Relaxed structures from a DFT study of a Si vacancy near the interface of pseudomorphic Si0.5Ge0.5 on Si(001)

They can include metastable forms and reference structures, such as a clean host or a free molecule. Learned potentials proposed many of the starting structures, and made any amorphous part.

A periodic cell (Ge120Si359, charge -2), relaxed in HSE06:
479
Lattice="12.174 12.174 0 -12.174 12.174 0 0 0 33.1968" pbc="T T T"
Si -0.575 1.823 0.683
Ge -1.824 5.474 0.678
Ge 1.838 6.672 0.724
Si -6.705 7.974 0.696
Si 5.469 7.971 0.693
Ge -3.053 9.166 0.712
Ge 9.121 9.167 0.709
Ge 0.63 10.315 0.707
Si -7.901 11.578 0.734
Si 4.272 11.578 0.732
Ge -4.262 12.776 0.698
Ge 7.913 12.775 0.696
Si -0.578 13.998 0.683
Si -9.124 15.199 0.739
Si 3.051 15.205 0.743
Si -5.497 16.444 0.677
Si 6.677 16.446 0.678
Ge -1.825 17.65 0.675
Ge 1.84 18.851 0.727
Ge 0.634 22.491 0.71
Ge -1.163 3.633 2.113
Si 2.424 4.819 2.122
Ge -6.091 6.118 2.062
Ge 6.082 6.117 2.06
Ge -2.376 7.322 2.145
Si 1.234 8.501 2.132
Si -7.271 9.773 2.106
Si 4.902 9.77 2.101
Si -3.689 10.969 2.135
Si 8.489 10.97 2.134
Ge -12.134 12.205 2.126
Ge 0.032 12.201 2.12
Si -8.51 13.388 2.122
Si 3.661 13.388 2.118
Ge -4.916 14.635 2.119
Ge 7.259 14.634 2.116
Ge -1.168 15.81 2.111
Si 2.426 17.002 2.128
Ge -2.378 19.499 2.141
Si 1.241 20.681 2.139
Ge -3.036 3.049 3.534
Si 0.644 4.261 3.539
Ge 4.24 5.478 3.512
Ge -4.267 6.738 3.542
Si -0.523 7.882 3.537
Ge -9.103 9.167 3.527
Ge 3.065 9.157 3.515
Si -5.484 10.374 3.524
Si 6.691 10.372 3.516
Ge -1.851 11.564 3.52
Ge 10.329 11.566 3.519
Si -10.292 12.8 3.534
Si 1.873 12.798 3.522
Si -6.72 13.971 3.531
Si 5.452 13.973 3.525
Ge -3.038 15.225 3.536
Si 0.638 16.443 3.534
Ge 4.243 17.67 3.522
Ge -4.266 18.911 3.538
Si -0.524 20.063 3.531
Si 0.049 6.068 4.909
Si 3.657 7.314 4.909
Si -4.88 8.576 4.91
Si 7.296 8.576 4.904
Ge -1.173 9.707 4.919
Si -9.681 11.024 4.932
Si 2.477 11.014 4.91
Si -6.079 12.183 4.917
Si 6.093 12.181 4.905
Si 0.04 18.252 4.903
Si 3.669 19.508 4.931
Ge -1.163 21.888 4.918
Ge 1.251 2.437 4.972
Ge -3.661 4.881 4.981
Ge -2.442 13.393 5.007
Ge 9.74 13.396 5.008
Ge 1.233 14.61 4.955
Ge -7.293 15.8 4.962
Ge 4.874 15.802 4.953
Ge -3.665 17.058 4.982
Ge 1.874 6.656 6.343
Ge -6.68 7.947 6.335
Ge 5.484 7.912 6.297
Ge -3.047 9.099 6.339
Ge 0.656 10.43 6.342
Si -7.882 11.621 6.314
Si 4.279 11.607 6.28
Si -4.316 12.804 6.349
Si 7.858 12.802 6.339
Ge 1.86 18.855 6.33
Ge -3.038 21.277 6.329
Si -0.578 1.824 6.396
Ge -1.759 5.482 6.366
Si -0.589 14 6.389
Si -9.105 15.236 6.403
Si 3.048 15.241 6.376
Si -5.471 16.398 6.377
Si 6.697 16.404 6.367
Ge -1.763 17.661 6.364
Ge 0.665 22.611 6.351
Si -1.152 3.634 7.75
Ge 1.213 8.531 7.744
Ge 4.863 9.79 7.705
Ge -3.613 10.999 7.742
Ge 8.566 11.001 7.734
Ge 3.671 13.396 7.75
Si -4.885 14.601 7.747
Si 7.276 14.6 7.73
Si -1.179 15.804 7.744
Si 0.036 0.055 7.809
Si 2.518 4.853 7.796
Si -2.443 7.285 7.77
Ge -7.271 9.836 7.772
Si 0.017 12.221 7.795
Ge -8.461 13.411 7.802
Si 2.475 17.035 7.757
Ge -6.078 18.241 7.764
Ge 6.092 18.238 7.765
Si -2.439 19.47 7.767
Ge 1.229 20.721 7.761
Ge -3.027 3.027 9.092
Si -4.245 6.71 9.134
Si -1.782 11.557 9.15
Ge -3.029 15.205 9.12
Si -4.236 18.879 9.124
Ge 0.668 4.24 9.186
Si 4.311 5.427 9.217
Ge -0.636 7.908 9.194
Ge -9.111 9.181 9.212
Ge 3.044 9.16 9.185
Ge 6.712 10.379 9.159
Si 10.402 11.559 9.154
Si -10.32 12.811 9.187
Si 1.832 12.802 9.163
Si -6.631 14.074 9.224
Si 5.495 14.052 9.157
Ge 0.642 16.421 9.162
Si 4.254 17.63 9.163
Ge -0.63 20.09 9.193
Ge -5.427 10.47 9.257
Ge -3.651 4.884 10.528
Si 2.406 11.006 10.539
Si 4.836 15.825 10.546
Ge -3.699 17.067 10.539
Si 1.333 2.43 10.612
Si 0.052 6.082 10.576
Ge 3.674 7.274 10.585
Ge -4.853 8.514 10.578
Ge 7.326 8.506 10.568
Si -1.255 9.759 10.56
Si -9.714 11.037 10.576
Ge 6.12 12.248 10.584
Ge -2.428 13.343 10.58
Ge 9.768 13.369 10.567
Si 1.281 14.593 10.569
Si 0.036 18.255 10.568
Ge 3.667 19.445 10.6
Si -1.235 21.943 10.569
Si -7.188 15.846 10.657
Ge -5.915 12.378 10.756
Ge 0.588 10.373 11.943
Ge -1.803 17.637 11.929
Ge 0.622 22.557 11.949
Ge -0.527 1.816 11.985
Ge -1.793 5.5 11.956
Si 1.84 6.636 11.979
Si -6.678 7.897 11.983
Si 5.501 7.885 11.972
Si -3.048 9.197 11.969
Si 9.143 9.183 11.966
Ge 4.219 11.613 11.955
Ge -7.886 11.664 11.992
Si 7.955 12.8 12.016
Ge -0.556 14.004 11.96
Si -9.031 15.236 11.993
Si 3.048 15.231 11.96
Ge 6.669 16.403 11.961
Si 1.815 18.809 11.969
Ge -5.304 16.235 12.195
Si -4.081 13.036 12.29
Ge 1.218 8.485 13.34
Ge 4.898 9.732 13.336
Ge 1.214 20.656 13.345
Ge -1.205 3.658 13.418
Si 2.46 4.85 13.378
Ge -2.496 7.345 13.37
Ge -7.267 9.747 13.356
Si -3.59 11.002 13.356
Si 8.591 10.988 13.358
Si -12.111 12.178 13.407
Si -0.04 12.159 13.382
Si 3.635 13.439 13.353
Si -8.317 13.513 13.421
Si 7.334 14.6 13.38
Ge -1.543 15.71 13.395
Si 2.322 16.987 13.364
Ge -6.109 18.234 13.377
Ge 6.015 18.243 13.42
Ge -2.502 19.486 13.353
Si -3.898 14.874 14.145
Ge -10.225 12.831 14.744
Ge 1.806 12.79 14.735
Si 0.436 16.38 14.694
Si 0.653 4.272 14.765
Si 4.239 5.448 14.802
Si -4.294 6.661 14.793
Ge -0.637 7.941 14.808
Ge 3.068 9.075 14.793
Ge -5.421 10.411 14.783
Ge 6.752 10.378 14.766
Si -1.824 11.546 14.782
Si 10.4 11.569 14.755
Ge 5.474 14.005 14.772
Ge -6.358 14.124 14.806
Si 9.101 15.238 14.78
Si 4.137 17.602 14.781
Si -4.293 18.808 14.789
Ge -0.654 20.108 14.79
Ge 3.066 21.252 14.789
Si -3.788 16.817 15.927
Ge -2.644 13.478 15.95
Ge 1.226 2.461 16.198
Si -3.676 4.861 16.165
Ge 0.008 6.061 16.194
Si 3.654 7.242 16.194
Ge -4.876 8.5 16.189
Ge 7.316 8.479 16.181
Si -1.234 9.777 16.193
Ge 2.428 10.95 16.193
Ge -9.728 10.951 16.202
Si -6.099 12.201 16.22
Si 6.077 12.173 16.189
Ge 9.722 13.388 16.157
Ge 1.139 14.638 16.161
Si -7.316 15.83 16.195
Si 4.827 15.839 16.167
Ge -0.06 18.194 16.159
Si 3.62 19.408 16.189
Si -1.237 21.952 16.18
Si -1.99 17.523 17.409
Si -0.767 13.998 17.455
Si 3.02 15.221 17.54
Si 6.664 16.436 17.525
Si -5.492 16.456 17.519
Si 1.793 18.841 17.549
Si -0.622 1.825 17.572
Si -1.864 5.45 17.556
Si 1.844 6.695 17.585
Si -6.743 7.88 17.556
Si 5.452 7.891 17.563
Si -3.029 9.132 17.572
Si 0.569 10.348 17.571
Si -7.891 11.562 17.581
Si 4.276 11.566 17.567
Si -4.275 12.749 17.561
Si 7.881 12.766 17.559
Si -9.104 15.229 17.58
Si -3.029 21.303 17.56
Si 0.572 22.522 17.558
Si -2.468 19.399 18.83
Si -1.241 3.642 18.927
Si 2.435 4.865 18.94
Si -2.438 7.292 18.913
Si 1.203 8.523 18.922
Si -7.325 9.716 18.919
Si 4.857 9.727 18.915
Si -3.671 10.944 18.931
Si 8.507 10.944 18.918
Si -0.076 12.204 18.862
Si 12.157 12.171 18.924
Si -8.523 13.388 18.927
Si 3.628 13.395 18.903
Si -4.894 14.607 18.88
Si 7.277 14.609 18.898
Si -1.287 15.806 18.862
Si 2.413 17.031 18.916
Si -6.093 18.249 18.919
Si 6.069 18.246 18.915
Si 1.186 20.677 18.897
Si 1.773 12.789 20.231
Si 0.556 16.417 20.231
Si -0.65 20.035 20.226
Si 0.594 4.256 20.279
Si 4.26 5.475 20.29
Si -4.273 6.689 20.27
Si -0.617 7.897 20.282
Si 3.028 9.134 20.278
Si -5.495 10.323 20.28
Si 6.682 10.334 20.277
Si -1.847 11.56 20.277
Si 10.329 11.559 20.277
Si -10.358 12.778 20.275
Si -6.696 14.002 20.275
Si 5.454 14.002 20.267
Si -3.081 15.206 20.261
Si 9.102 15.207 20.275
Si 4.241 17.64 20.276
Si -4.269 18.867 20.261
Si 3.013 21.291 20.266
Si 1.203 2.428 21.636
Si -3.668 4.864 21.634
Si -0.009 6.078 21.645
Si 3.642 7.305 21.638
Si -4.883 8.507 21.642
Si 7.299 8.511 21.633
Si -1.23 9.733 21.632
Si -9.758 10.945 21.63
Si 2.402 10.97 21.613
Si -6.101 12.164 21.628
Si 6.069 12.171 21.624
Si -2.46 13.389 21.63
Si 9.718 13.383 21.637
Si 1.184 14.607 21.609
Si -7.312 15.819 21.643
Si 4.852 15.82 21.638
Si -3.668 17.037 21.624
Si -0.022 18.239 21.613
Si 3.633 19.47 21.63
Si -1.241 21.878 21.602
Si -0.626 1.82 22.993
Si 3.031 3.039 22.995
Si -1.84 5.471 22.997
Si 1.818 6.693 23
Si -6.713 7.902 22.994
Si 5.47 7.91 22.994
Si -3.054 9.122 22.996
Si 9.121 9.122 22.992
Si 0.594 10.345 22.991
Si -7.928 11.557 22.987
Si 4.235 11.569 22.978
Si -4.277 12.772 22.994
Si 7.893 12.775 22.994
Si -0.63 13.996 22.986
Si 3.014 15.212 22.979
Si -5.486 16.433 22.997
Si 6.681 16.43 22.996
Si -1.842 17.643 22.986
Si 1.803 18.855 22.981
Si 0.583 22.501 22.974
Si -7.316 9.733 24.349
Si 4.855 9.742 24.342
Si 12.156 12.159 24.343
Si -8.534 13.384 24.35
Si 3.634 13.392 24.344
Si 2.418 17.037 24.347
Si 1.201 20.685 24.343
Si -1.228 3.646 24.357
Si 2.427 4.865 24.357
Si 6.079 6.084 24.357
Si -2.444 7.299 24.358
Si 1.207 8.521 24.354
Si -3.663 10.95 24.356
Si 8.511 10.95 24.351
Si -0.016 12.173 24.35
Si -4.878 14.603 24.353
Si 7.293 14.604 24.354
Si -1.229 15.822 24.351
Si 6.074 18.255 24.358
Si -2.443 19.469 24.351
Si 0.599 4.261 25.716
Si 4.253 5.473 25.716
Si -4.27 6.69 25.717
Si -0.617 7.913 25.718
Si 3.036 9.13 25.71
Si -5.49 10.34 25.713
Si 6.682 10.344 25.708
Si -1.838 11.562 25.716
Si 10.335 11.561 25.714
Si -10.363 12.776 25.704
Si 1.813 12.783 25.709
Si -6.706 13.995 25.71
Si 5.463 13.998 25.708
Si -3.051 15.211 25.715
Si 9.121 15.211 25.717
Si 0.596 16.434 25.713
Si 4.246 17.643 25.712
Si -4.267 18.864 25.716
Si -0.619 20.083 25.714
Si 3.03 21.298 25.704
Si 1.211 2.432 27.069
Si -3.659 4.863 27.078
Si -0.006 6.088 27.079
Si 3.644 7.303 27.07
Si -4.877 8.517 27.076
Si 7.296 8.519 27.072
Si -1.225 9.74 27.08
Si -9.747 10.953 27.064
Si 2.429 10.959 27.068
Si -6.095 12.17 27.07
Si 6.078 12.172 27.068
Si -2.44 13.389 27.08
Si 9.734 13.388 27.079
Si 1.212 14.611 27.073
Si -7.308 15.82 27.074
Si 4.863 15.821 27.074
Si -3.657 17.037 27.078
Si -0.007 18.261 27.078
Si 3.641 19.474 27.067
Si -1.226 21.911 27.076
Si -0.609 1.826 28.436
Si 3.04 3.042 28.432
Si -1.831 5.476 28.439
Si 1.823 6.7 28.438
Si -6.706 7.904 28.428
Si 5.471 7.905 28.429
Si -3.053 9.131 28.44
Si 9.12 9.132 28.437
Si 0.608 10.353 28.432
Si -7.921 11.563 28.428
Si 4.254 11.566 28.431
Si -4.271 12.78 28.435
Si 7.902 12.781 28.434
Si -0.609 14.001 28.438
Si 3.039 15.219 28.436
Si -5.482 16.427 28.439
Si 6.69 16.427 28.439
Si -1.831 17.649 28.439
Si 1.821 18.873 28.438
Si 0.607 22.525 28.43
Si -1.214 3.65 29.8
Si 2.439 4.873 29.795
Si 6.079 6.081 29.794
Si -2.445 7.303 29.797
Si 1.218 8.533 29.795
Si -7.308 9.733 29.783
Si 4.867 9.735 29.783
Si -3.657 10.962 29.8
Si 8.517 10.962 29.799
Si -12.162 12.178 29.796
Si 0.013 12.179 29.799
Si -8.525 13.39 29.792
Si 3.65 13.392 29.795
Si -4.876 14.601 29.804
Si 7.298 14.602 29.804
Si -1.214 15.825 29.802
Si 2.439 17.049 29.798
Si 6.078 18.255 29.795
Si -2.445 19.477 29.797
Si 1.218 20.706 29.795
Si -0.613 7.92 31.145
Si 6.683 10.35 31.15
Si -1.818 11.575 31.148
Si 10.357 11.575 31.147
Si -0.612 20.095 31.145
Si 0.622 4.255 31.156
Si 4.26 5.48 31.169
Si -4.276 6.696 31.158
Si -9.124 9.136 31.156
Si 3.05 9.135 31.156
Si -5.491 10.349 31.151
Si -10.335 12.781 31.17
Si 1.839 12.783 31.173
Si -6.709 14.002 31.165
Si 5.465 14.003 31.167
Si -3.042 15.211 31.157
Si 9.132 15.211 31.157
Si 0.622 16.431 31.158
Si 4.261 17.656 31.172
Si -4.275 18.87 31.157
Si 1.244 2.438 32.533
Si -3.684 4.856 32.506
Si 0.01 6.093 32.486
Si 3.673 7.321 32.522
Si -4.892 8.526 32.514
Si 7.282 8.526 32.512
Si -1.216 9.749 32.498
Si -9.694 10.961 32.53
Si 2.478 10.96 32.53
Si -6.115 12.167 32.514
Si 6.059 12.166 32.514
Si -2.402 13.398 32.52
Si 9.775 13.398 32.52
Si 1.243 14.615 32.537
Si -7.324 15.823 32.538
Si 4.85 15.825 32.54
Si -3.685 17.031 32.505
Si 0.012 18.27 32.488
Si 3.674 19.497 32.524
Si -1.213 21.925 32.499
